Relaxed crystal structures

Ni3RuSb3 (P63/mmc), relaxed in r2SCAN+rVV10:
{"group": "P6_3/mmc", "cell": {"a": 4.029, "c": 16.838}, "sites": [["Ni", "2c", "1/3", "2/3", 0.25], ["Ni", "4e", 0, 0, 0.1626], ["Ru", "2a", 0, 0, 0], ["Sb", "2d", "1/3", "2/3", 0.75], ["Sb", "4f", "1/3", "2/3", 0.5755]]}

Ni3RuSb3 (Cmcm), relaxed in r2SCAN+rVV10:
{"group": "Cmcm", "cell": {"a": 11.954, "b": 7.156, "c": 5.292}, "sites": [["Ru", "4a", 0, 0, 0], ["Ni", "8e", 0.3369, 0, 0], ["Ni", "4c", 0, 0.6665, 0.25], ["Sb", "4c", 0, 0.3225, 0.25], ["Sb", "8g", 0.1801, 0.8389, 0.25]]}

Ni3RuSb3 (Cmcm), relaxed in r2SCAN+rVV10:
{"group": "Cmcm", "cell": {"a": 12.294, "b": 7.101, "c": 5.268}, "sites": [["Ni", "4a", 0, 0, 0], ["Ni", "8e", 0.3324, 0, 0], ["Ru", "4c", 0, 0.6799, 0.25], ["Sb", "4c", 0, 0.3134, 0.25], ["Sb", "8g", 0.1853, 0.8393, 0.25]]}

Ni3RuSb3 (Cmcm), relaxed in r2SCAN+rVV10:
{"group": "Cmcm", "cell": {"a": 3.911, "b": 112.98, "c": 5.205}, "sites": [["Ru", "4a", 0, 0, 0], ["Ru", "4c", 0, 0.5113, 0.25], ["Ru", "4c", 0, 0.4884, 0.25], ["Ru", "8f", 0, 0.0231, -0.0063], ["Ni", "4c", 0, 0.4656, 0.25], ["Ni", "8f", 0, 0.5562, 0.0046], ["Ni", "8f", 0, 0.0862, 0.0002], ["Ni", "8f", 0, 0.616, 0.0001], ["Ni", "8f", 0, 0.1458, 0], ["Ni", "8f", 0, 0.6755, 0], ["Ni", "8f", 0, 0.2053, -0.0001], ["Ni", "8f", 0, 0.7351, 0], ["Sb", "4c", 0, 0.5356, 0.25], ["Sb", "4c", 0, 0.9524, 0.25], ["Sb", "4c", 0, 0.0662, 0.25], ["Sb", "4c", 0, 0.4236, 0.25], ["Sb", "4c", 0, 0.5961, 0.25], ["Sb", "4c", 0, 0.8939, 0.25], ["Sb", "4c", 0, 0.1259, 0.25], ["Sb", "4c", 0, 0.3641, 0.25], ["Sb", "4c", 0, 0.6557, 0.25], ["Sb", "4c", 0, 0.8343, 0.25], ["Sb", "4c", 0, 0.1854, 0.25], ["Sb", "4c", 0, 0.3046, 0.25], ["Sb", "4c", 0, 0.7152, 0.25], ["Sb", "4c", 0, 0.7748, 0.25], ["Sb", "4c", 0, 0.245, 0.25]]}

Ni3RuSb3 (Cmcm), relaxed in r2SCAN+rVV10:
{"group": "Cmcm", "cell": {"a": 4.009, "b": 21.447, "c": 5.274}, "sites": [["Ni", "4c", 0, 0.2205, 0.25], ["Ni", "8f", 0, 0.3356, 0.5021], ["Ru", "4a", 0, 0, 0], ["Sb", "4c", 0, 0.1066, 0.25], ["Sb", "4c", 0, 0.4407, 0.25], ["Sb", "4c", 0, 0.7879, 0.25]]}

Ni3RuSb3 (C2/m), relaxed in r2SCAN+rVV10:
{"group": "C2/m", "cell": {"a": 6.971, "b": 12.211, "c": 5.308, "beta": 89.52}, "sites": [["Ru", "4g", 0, 0.3411, 0], ["Ni", "4h", 0, 0.3315, 0.5], ["Ni", "2a", 0, 0, 0], ["Ni", "2c", 0, 0, 0.5], ["Ni", "4i", 0.6809, 0, 0.2699], ["Sb", "4i", 0.3151, 0, 0.2476], ["Sb", "8j", 0.8408, 0.1779, 0.2512]]}

Ni3RuSb3 (P21/m), relaxed in r2SCAN+rVV10:
{"group": "P2_1/m", "cell": {"a": 5.17, "b": 3.872, "c": 57.737, "beta": 88.71}, "sites": [["Ru", "2e", 0.1208, 0.25, 0.0122], ["Ru", "2e", 0.622, 0.25, 0.0112], ["Ru", "2e", 0.363, 0.75, 0.033], ["Ru", "2e", 0.8656, 0.75, 0.0339], ["Ru", "2e", 0.1124, 0.25, 0.0573], ["Ni", "2e", 0.6165, 0.25, 0.0566], ["Ni", "2e", 0.0951, 0.75, 0.1186], ["Ni", "2e", 0.5988, 0.75, 0.1176], ["Ni", "2e", 0.0798, 0.25, 0.1766], ["Ni", "2e", 0.5793, 0.25, 0.1768], ["Ni", "2e", 0.065, 0.75, 0.2354], ["Ni", "2e", 0.5651, 0.75, 0.2355], ["Ni", "2e", 0.0504, 0.25, 0.2942], ["Ni", "2e", 0.5505, 0.25, 0.2943], ["Ni", "2e", 0.036, 0.75, 0.353], ["Ni", "2e", 0.536, 0.75, 0.3531], ["Ni", "2e", 0.0215, 0.25, 0.4118], ["Ni", "2e", 0.5217, 0.25, 0.4118], ["Ni", "2e", 0.0072, 0.75, 0.4706], ["Ni", "2e", 0.5071, 0.75, 0.4706], ["Sb", "2e", 0.3633, 0.75, 0.0795], ["Sb", "2e", 0.851, 0.25, 0.0972], ["Sb", "2e", 0.342, 0.25, 0.1377], ["Sb", "2e", 0.8321, 0.75, 0.1569], ["Sb", "2e", 0.325, 0.75, 0.1965], ["Sb", "2e", 0.8195, 0.25, 0.2157], ["Sb", "2e", 0.3106, 0.25, 0.2552], ["Sb", "2e", 0.805, 0.75, 0.2745], ["Sb", "2e", 0.2955, 0.75, 0.314], ["Sb", "2e", 0.7909, 0.25, 0.3333], ["Sb", "2e", 0.2811, 0.25, 0.3728], ["Sb", "2e", 0.7767, 0.75, 0.3921], ["Sb", "2e", 0.2666, 0.75, 0.4316], ["Sb", "2e", 0.762, 0.25, 0.4509], ["Sb", "2e", 0.2522, 0.25, 0.4904]]}

Ni3RuSb3 (P6122), relaxed in r2SCAN+rVV10:
{"group": "P6_122", "cell": {"a": 7.031, "c": 15.867}, "sites": [["Ni", "6a", 0.3428, 0, 0], ["Ni", "6b", 0.0087, 0.0174, 0.25], ["Ni", "6b", 0.6761, 0.3522, 0.25], ["Ru", "6b", 0.341, 0.682, 0.25], ["Sb", "6a", 0.6992, 0, 0], ["Sb", "12c", 0.0043, 0.35, 0.4974]]}

Ni3RuSb3 (Cc), relaxed in r2SCAN+rVV10:
{"group": "Cc", "cell": {"a": 12.266, "b": 7.03, "c": 6.753, "beta": 128.79}, "sites": [["Ru", "4a", 0.9167, 0.2509, 0], ["Ni", "4a", 0.6001, 0.2765, 0.0053], ["Ni", "4a", 0.2447, 0.2712, -0.0191], ["Ni", "4a", 0.001, 0.9, 0.234], ["Sb", "4a", 0.0057, 0.5538, 0.2829], ["Sb", "4a", 0.1737, 0.0915, 0.2349], ["Sb", "4a", 0.828, 0.0922, 0.2423]]}

Ni3RuSb3 (P21), relaxed in r2SCAN+rVV10:
{"group": "P2_1", "cell": {"a": 6.982, "b": 5.281, "c": 7.072, "beta": 119.68}, "sites": [["Ru", "2a", 0.3378, 0, 0.6683], ["Ni", "2a", 0.6728, 0.0019, 0.3053], ["Ni", "2a", -0.0198, 0.003, -0.0322], ["Ni", "2a", 0.6869, 0.2619, -0.0055], ["Sb", "2a", 0.3191, 0.2495, 0.0022], ["Sb", "2a", 0.0234, 0.2658, 0.3572], ["Sb", "2a", 0.6629, 0.2267, 0.6363]]}

Ni3RuSb3 (C2/m), no spin, relaxed in r2SCAN+rVV10:
{"group": "C2/m", "cell": {"a": 6.97, "b": 12.211, "c": 5.307, "beta": 90.43}, "sites": [["Ni", "2a", 0, 0, 0], ["Ni", "2c", 0, 0, 0.5], ["Ni", "4g", 0, 0.3321, 0], ["Ni", "4i", 0.3193, 0, 0.7689], ["Ru", "4h", 0, 0.3404, 0.5], ["Sb", "4i", 0.3152, 0, 0.2529], ["Sb", "8j", 0.1588, 0.1778, 0.7521]]}

Ni3RuSb3 (Cc), relaxed in r2SCAN+rVV10:
{"group": "Cc", "cell": {"a": 7.013, "b": 12.251, "c": 10.544, "beta": 91.22}, "sites": [["Ni", "4a", 0, 0.0048, 0], ["Ni", "4a", 0.0159, 0.3239, 0.4974], ["Ni", "4a", 0.0195, 0.3205, 0.2567], ["Ni", "4a", 0.0215, 0.3446, 0.743], ["Ni", "4a", 0.1941, 0.1594, 0.1219], ["Ni", "4a", 0.3424, 0.3394, 0.8719], ["Ru", "4a", 0.0082, 0.3309, 0.0019], ["Ru", "4a", 0.0165, 0.0058, 0.7503], ["Sb", "4a", 0.1646, 0.4855, 0.3763], ["Sb", "4a", 0.1733, 0.1632, 0.878], ["Sb", "4a", 0.1958, 0.1603, 0.3703], ["Sb", "4a", 0.3321, 0.3357, 0.6219], ["Sb", "4a", 0.3547, 0.3388, 0.1209], ["Sb", "4a", 0.3577, 0.0167, 0.6371]]}

Ni3RuSb3 (P21), relaxed in PBEsol:
{"group": "P2_1", "cell": {"a": 6.969, "b": 5.266, "c": 7.066, "beta": 119.67}, "sites": [["Ru", "2a", 0.338, 0, 0.6693], ["Ni", "2a", 0.6707, 0.0015, 0.3033], ["Ni", "2a", -0.0191, 0.0028, -0.0317], ["Ni", "2a", 0.6867, 0.2604, -0.005], ["Sb", "2a", 0.3181, 0.2492, 0.0024], ["Sb", "2a", 0.0239, 0.2656, 0.358], ["Sb", "2a", 0.6627, 0.2276, 0.6359]]}

Ni3RuSb3 (P21/c), relaxed in r2SCAN+rVV10:
{"group": "P2_1/c", "cell": {"a": 8.807, "b": 8.079, "c": 12.739, "beta": 93.18}, "sites": [["Ni", "4e", 0.0145, 0.1352, 0.2503], ["Ni", "4e", 0.1641, 0.1145, 0.0927], ["Ni", "4e", 0.1735, 0.6287, 0.7351], ["Ni", "4e", 0.3434, 0.6193, 0.9073], ["Ni", "4e", 0.4653, 0.1329, 0.1208], ["Ni", "4e", 0.4785, 0.6263, 0.7441], ["Ru", "4e", 0.167, 0.6262, 0.0839], ["Ru", "4e", 0.3307, 0.1254, 0.9188], ["Sb", "4e", 0.0203, 0.6268, 0.8933], ["Sb", "4e", 0.0344, 0.1259, 0.9045], ["Sb", "4e", 0.2948, 0.5997, 0.2718], ["Sb", "4e", 0.3094, 0.1362, 0.2804], ["Sb", "4e", 0.3599, 0.637, 0.5489], ["Sb", "4e", 0.3622, 0.1069, 0.5464]]}
